Relaxed crystal structures

RaMnO2 (Cmce), relaxed in r2SCAN+U:
{"group": "Cmce", "cell": {"a": 5.92, "b": 12.242, "c": 7.787}, "sites": [["Ra", "8f", 0, 0.1766, 0.0738], ["Mn", "8f", 0, 0.0565, 0.653], ["O", "8e", 0.25, 0.3493, 0.25], ["O", "8f", 0, 0.1063, 0.3991]]}
